Relaxed structures from a DFT study of F in place of O at the 180° domain wall on (010) in polar orthorhombic (Pca21) HfO2

They can include metastable forms and reference structures, such as a clean host or a free molecule. Learned potentials proposed many of the starting structures, and made any amorphous part.

The defect with the wall at one place (FHf72O143, charge +1), relaxed in r2SCAN+rVV10:
216
Lattice="5.0433 5.2312 0 -5.0433 5.2312 0 -0.0006 0.0002 45.3435" pbc="T T T"
O -1.306 1.548 0.011
O 1.216 3.771 0.015
O -3.824 6.304 0
O 1.219 6.304 0
O -1.307 6.779 0.011
O 1.216 9.002 0.015
Hf 0.035 2.52 1.222
Hf -2.496 5.314 1.218
Hf 2.547 5.314 1.218
Hf 0.035 7.751 1.222
O 1.752 1.874 2.243
O -0.767 5.942 2.238
O 4.276 5.942 2.238
O 1.752 7.106 2.243
O -0.844 3.357 2.836
O -3.363 4.459 2.835
O 1.68 4.459 2.835
O -0.844 8.589 2.836
Hf -2.575 2.753 3.886
Hf 2.468 2.753 3.886
Hf -0.054 5.063 3.882
Hf -0.054 10.294 3.882
O -1.306 1.392 4.875
O -3.827 6.418 4.875
O 1.216 6.418 4.875
O -1.306 6.623 4.875
O 1.223 3.809 5.253
O -1.298 4 5.252
O 3.745 4 5.252
O 1.223 9.04 5.253
Hf -0.043 2.431 6.224
Hf -2.565 5.374 6.226
Hf 2.478 5.374 6.226
Hf -0.043 7.662 6.224
O 1.778 1.9 7.219
O -0.743 5.902 7.219
O 4.3 5.901 7.219
O 1.777 7.131 7.219
O -0.745 3.28 7.935
O -3.265 4.518 7.936
O 1.778 4.518 7.936
O -0.744 8.511 7.936
Hf -2.573 2.759 8.903
Hf 2.47 2.759 8.904
Hf -0.052 5.035 8.902
Hf -0.052 10.266 8.902
O -3.84 6.43 9.884
O 1.203 6.43 9.883
O -1.32 6.591 9.885
O 3.723 6.591 9.884
O 1.215 3.811 10.291
O -1.306 3.978 10.29
O 3.738 3.978 10.291
O 1.215 9.043 10.29
Hf -0.055 2.416 11.23
Hf -2.577 5.369 11.231
Hf 2.466 5.37 11.232
Hf -0.054 7.647 11.231
O 1.771 1.889 12.235
O -0.748 5.891 12.235
O 4.295 5.891 12.234
O 1.775 7.123 12.233
O -0.736 3.263 12.959
O -3.256 4.514 12.96
O 1.786 4.514 12.96
O -0.736 8.496 12.959
Hf -2.57 2.751 13.913
Hf 2.471 2.751 13.91
Hf -0.051 5.023 13.911
Hf -0.047 10.257 13.909
O -3.841 6.42 14.911
O 1.199 6.42 14.9
O -1.325 6.583 14.904
O 3.721 6.582 14.907
O 1.221 3.796 15.311
O -1.302 3.973 15.309
O 3.742 3.972 15.304
O 1.22 9.03 15.31
Hf -0.054 2.407 16.248
Hf -2.578 5.358 16.244
Hf 2.469 5.354 16.236
Hf -0.063 7.644 16.234
O 1.749 1.863 17.291
O -0.763 5.897 17.261
O 4.277 5.891 17.269
O 1.741 7.093 17.255
O -0.741 3.267 17.964
O -3.255 4.505 17.974
O 1.794 4.497 17.969
O -0.731 8.498 17.972
Hf -2.574 2.719 18.895
Hf 2.504 2.735 18.937
Hf -0.01 5.035 18.902
Hf -0.027 10.258 18.932
O -1.319 1.374 19.923
O -3.831 6.378 20.038
O 1.218 6.372 19.964
O -1.302 6.594 19.958
O 1.242 3.744 20.322
O -1.28 3.984 20.285
O 3.768 4.002 20.319
O 1.247 8.967 20.296
Hf -0.124 2.457 21.228
Hf -2.533 5.263 21.247
Hf 2.484 5.335 21.304
Hf -0.046 7.659 21.312
O 4.243 5.984 22.337
F 1.704 1.885 22.36
O -0.911 5.992 22.398
O 1.678 7.042 22.376
O -0.779 3.328 22.905
O 1.745 4.433 22.936
O -3.326 4.518 22.906
O -0.786 8.553 22.955
Hf -2.502 2.706 23.986
Hf 0.059 5.129 23.958
Hf 0.01 10.36 23.978
Hf 2.594 2.725 24.098
O -3.74 6.378 25.04
O 1.27 6.374 25.13
O -1.248 1.498 25.167
O 1.19 3.683 25.223
O -1.331 4.201 25.152
O 3.682 4.186 25.188
O 1.191 8.925 25.181
O -1.259 6.743 25.265
Hf -2.633 5.199 26.407
Hf -0.178 2.753 26.458
Hf 2.37 5.184 26.453
Hf -0.116 7.999 26.477
O -1.864 3.421 27.426
O 0.661 4.548 27.437
O -4.366 4.569 27.406
O 3.216 3.423 27.457
O 0.803 1.884 27.976
O -1.737 6.062 28.003
O 3.328 6.088 27.978
O 0.81 7.103 27.999
Hf -0.03 0.197 29.089
Hf -0.04 5.429 29.108
Hf -2.553 7.739 29.101
Hf 2.495 7.743 29.11
O 1.196 9.088 30.046
O 1.197 3.855 30.055
O -1.324 4.078 30.057
O 3.723 4.085 30.058
O -1.296 1.448 30.423
O -3.822 6.485 30.419
O 1.226 6.491 30.428
O -1.298 6.681 30.432
Hf -0.051 2.822 31.447
Hf -2.577 5.109 31.446
Hf 2.47 5.106 31.444
Hf -0.052 8.058 31.446
O -1.879 3.342 32.396
O 3.166 3.344 32.4
O -4.396 4.585 32.398
O 0.645 4.584 32.399
O 0.668 1.954 33.11
O -1.856 5.968 33.111
O 3.19 5.97 33.109
O 0.664 7.187 33.111
Hf -0.037 0.204 34.125
Hf -0.037 5.435 34.123
Hf -2.557 7.716 34.123
Hf 2.485 7.716 34.121
O 1.212 3.872 35.064
O -1.309 4.043 35.063
O 3.735 4.044 35.065
O 1.212 9.104 35.064
O -1.295 1.424 35.467
O -3.816 6.491 35.468
O 1.228 6.491 35.467
O -1.294 6.655 35.468
Hf -0.041 2.817 36.453
Hf -2.563 5.093 36.452
Hf 2.48 5.093 36.452
Hf -0.04 8.049 36.454
O -1.87 3.335 37.418
O 3.173 3.335 37.418
O -4.39 4.572 37.419
O 0.653 4.573 37.419
O 0.653 1.95 38.134
O -1.867 5.954 38.134
O 3.176 5.954 38.134
O 0.653 7.181 38.134
Hf -0.048 0.19 39.132
Hf -0.048 5.421 39.132
Hf -2.569 7.71 39.13
Hf 2.475 7.71 39.13
O 1.207 3.852 40.102
O -1.314 4.043 40.101
O 3.729 4.043 40.101
O 1.207 9.083 40.102
O -1.307 1.434 40.479
O -3.827 6.46 40.479
O 1.216 6.46 40.479
O -1.307 6.665 40.479
Hf -0.036 2.789 41.474
Hf -2.559 5.099 41.47
Hf 2.484 5.099 41.47
Hf -0.036 8.02 41.474
O -1.772 3.392 42.518
O -4.292 4.495 42.517
O 0.752 4.496 42.517
O -1.772 8.623 42.518
O 0.677 1.911 43.116
O -1.841 5.977 43.111
O 3.202 5.977 43.111
O 0.677 7.142 43.116
Hf 2.407 2.538 44.138
Hf -0.124 5.332 44.135
Hf 4.92 5.332 44.135
Hf 2.407 7.769 44.138
O -1.309 4.081 45.337
O 3.735 4.081 45.337

The defect with the wall at one place (FHf72O143, charge +1), relaxed in r2SCAN+rVV10:
216
Lattice="5.0433 5.2312 0 -5.0433 5.2312 0 -0.0006 0.0002 45.3435" pbc="T T T"
O -1.31 1.543 0.007
O 1.211 3.766 0.008
O -1.311 4.076 0.001
O 3.732 4.076 0.002
O -3.83 6.299 0.003
O 1.213 6.299 0.003
O -1.31 6.774 0.007
O 1.211 8.997 0.008
Hf 0.027 2.52 1.22
Hf -2.498 5.316 1.219
Hf 2.546 5.316 1.219
Hf 0.027 7.752 1.22
O 1.75 1.882 2.241
O -0.771 5.948 2.239
O 4.273 5.948 2.239
O 1.75 7.113 2.24
O -0.845 3.364 2.837
O -3.366 4.466 2.836
O 1.678 4.466 2.837
O -0.845 8.595 2.837
Hf -2.577 2.759 3.885
Hf 2.466 2.76 3.885
Hf -0.056 5.07 3.883
Hf -0.056 10.301 3.883
O -1.307 1.4 4.875
O -3.828 6.427 4.875
O 1.215 6.427 4.875
O -1.307 6.631 4.875
O 1.222 3.818 5.253
O -1.3 4.009 5.253
O 3.744 4.009 5.253
O 1.221 9.05 5.253
Hf -0.044 2.441 6.224
Hf -2.566 5.385 6.225
Hf 2.478 5.384 6.225
Hf -0.044 7.672 6.224
O 1.779 1.912 7.219
O -0.743 5.912 7.219
O 4.301 5.912 7.219
O 1.778 7.143 7.219
O -0.743 3.292 7.936
O -3.264 4.531 7.937
O 1.78 4.531 7.937
O -0.742 8.523 7.937
Hf -2.572 2.773 8.903
Hf 2.472 2.773 8.904
Hf -0.05 5.048 8.903
Hf -0.051 10.28 8.903
O -1.318 1.374 9.884
O -3.839 6.445 9.884
O 1.204 6.445 9.884
O -1.318 6.606 9.885
O 1.217 3.827 10.291
O -1.304 3.992 10.291
O 3.739 3.992 10.292
O 1.217 9.059 10.291
Hf -0.053 2.432 11.231
Hf -2.574 5.386 11.231
Hf 2.469 5.386 11.232
Hf -0.052 7.663 11.232
O 1.775 1.908 12.235
O -0.744 5.908 12.235
O 4.299 5.908 12.234
O 1.779 7.141 12.233
O -0.731 3.281 12.961
O -3.251 4.534 12.962
O 1.79 4.533 12.961
O -0.731 8.514 12.961
Hf -2.567 2.771 13.913
Hf 2.474 2.771 13.91
Hf -0.047 5.043 13.913
Hf -0.043 10.277 13.911
O -1.317 1.371 14.906
O -3.837 6.443 14.91
O 1.203 6.442 14.899
O -1.32 6.603 14.904
O 1.225 3.82 15.313
O -1.298 3.991 15.311
O 3.746 3.991 15.307
O 1.224 9.054 15.312
Hf -0.049 2.428 16.248
Hf -2.571 5.383 16.244
Hf 2.475 5.378 16.236
Hf -0.056 7.666 16.235
O 1.76 7.125 17.247
O 1.765 1.893 17.284
O -0.746 5.915 17.255
O 4.292 5.909 17.263
O -0.729 3.286 17.972
O -3.244 4.534 17.98
O 1.801 4.526 17.976
O -0.721 8.519 17.977
Hf -2.573 2.75 18.897
Hf 2.501 2.768 18.939
Hf -0.012 5.054 18.906
Hf -0.026 10.279 18.934
O -1.313 1.386 19.907
O 1.223 6.415 19.938
O -1.301 6.609 19.935
O -3.822 6.426 20.018
O 1.241 3.792 20.34
O -1.283 3.988 20.297
O 3.767 4.009 20.325
O 1.249 9.023 20.306
Hf -0.112 2.464 21.227
Hf -2.518 5.305 21.236
Hf 2.496 5.38 21.293
Hf -0.027 7.669 21.295
F 1.816 1.949 22.304
O -0.778 5.945 22.296
O 4.34 5.955 22.271
O 1.795 7.144 22.286
O -0.723 3.327 22.951
O 1.791 4.499 22.98
O -3.255 4.577 22.956
O -0.744 8.565 22.978
Hf -2.537 2.793 23.981
Hf -0.017 5.091 23.981
Hf -0.014 10.326 23.978
Hf 2.547 2.853 24.102
O -3.772 6.489 24.908
O -1.264 1.431 24.952
O 1.262 6.457 24.951
O -1.25 6.672 24.977
O -1.283 4.055 25.306
O 3.754 4.052 25.338
O 1.234 9.08 25.312
O 1.239 3.863 25.363
Hf -0.037 2.488 26.346
Hf -2.548 5.405 26.341
Hf 2.487 5.421 26.365
Hf -0.008 7.717 26.363
O 1.722 1.898 27.34
O -0.801 5.995 27.364
O 4.248 5.999 27.355
O 1.726 7.128 27.365
O -0.774 3.366 27.961
O -3.296 4.528 27.957
O 1.758 4.536 27.983
O -0.772 8.594 27.967
Hf -2.495 2.732 29.028
Hf 2.54 2.724 29.015
Hf 0.019 5.162 29.025
Hf 0.018 10.389 29.019
O -1.263 1.488 30.172
O 1.179 3.694 30.206
O -1.342 4.185 30.207
O 3.702 4.182 30.207
O -3.786 6.392 30.172
O 1.255 6.397 30.185
O -1.266 6.72 30.174
O 1.18 8.931 30.203
Hf -0.138 7.951 31.45
Hf -0.139 2.72 31.453
Hf -2.665 5.158 31.453
Hf 2.38 5.152 31.452
O -1.853 3.364 32.446
O 3.193 3.363 32.448
O 0.671 4.505 32.449
O 0.671 9.738 32.447
O 0.786 1.841 33.008
O -1.738 6.025 33.012
O 3.306 6.026 33.009
O 0.781 7.076 33.012
Hf -0.042 0.16 34.109
Hf -0.042 5.393 34.11
Hf -2.562 7.707 34.108
Hf 2.479 7.707 34.107
O 1.193 3.82 35.074
O -1.329 4.045 35.074
O 3.715 4.046 35.074
O 1.192 9.052 35.074
O -1.312 1.416 35.441
O -3.833 6.45 35.442
O 1.21 6.45 35.443
O -1.312 6.647 35.444
Hf -0.06 2.788 36.453
Hf -2.582 5.076 36.453
Hf 2.461 5.076 36.453
Hf -0.059 8.019 36.454
O -1.876 3.318 37.423
O 3.168 3.318 37.423
O 0.646 4.545 37.423
O 0.646 9.776 37.423
O 0.656 1.922 38.124
O -1.865 5.939 38.124
O 3.178 5.94 38.124
O 0.656 7.153 38.124
Hf -0.056 0.168 39.129
Hf -0.056 5.399 39.129
Hf -2.577 7.692 39.128
Hf 2.466 7.692 39.128
O 1.198 3.831 40.102
O -1.323 4.028 40.102
O 3.72 4.028 40.102
O 1.198 9.062 40.102
O -1.315 1.418 40.476
O -3.836 6.44 40.476
O 1.207 6.44 40.476
O -1.315 6.649 40.476
Hf -0.045 2.772 41.472
Hf -2.567 5.084 41.471
Hf 2.477 5.084 41.471
Hf -0.045 8.003 41.472
O -1.777 3.377 42.518
O -4.297 4.478 42.518
O 0.746 4.478 42.518
O -1.777 8.608 42.518
O 0.674 1.893 43.113
O -1.846 5.962 43.111
O 3.197 5.962 43.112
O 0.674 7.124 43.113
Hf 2.399 2.527 44.137
Hf -0.126 5.321 44.136
Hf 4.918 5.322 44.136
Hf 2.399 7.759 44.136
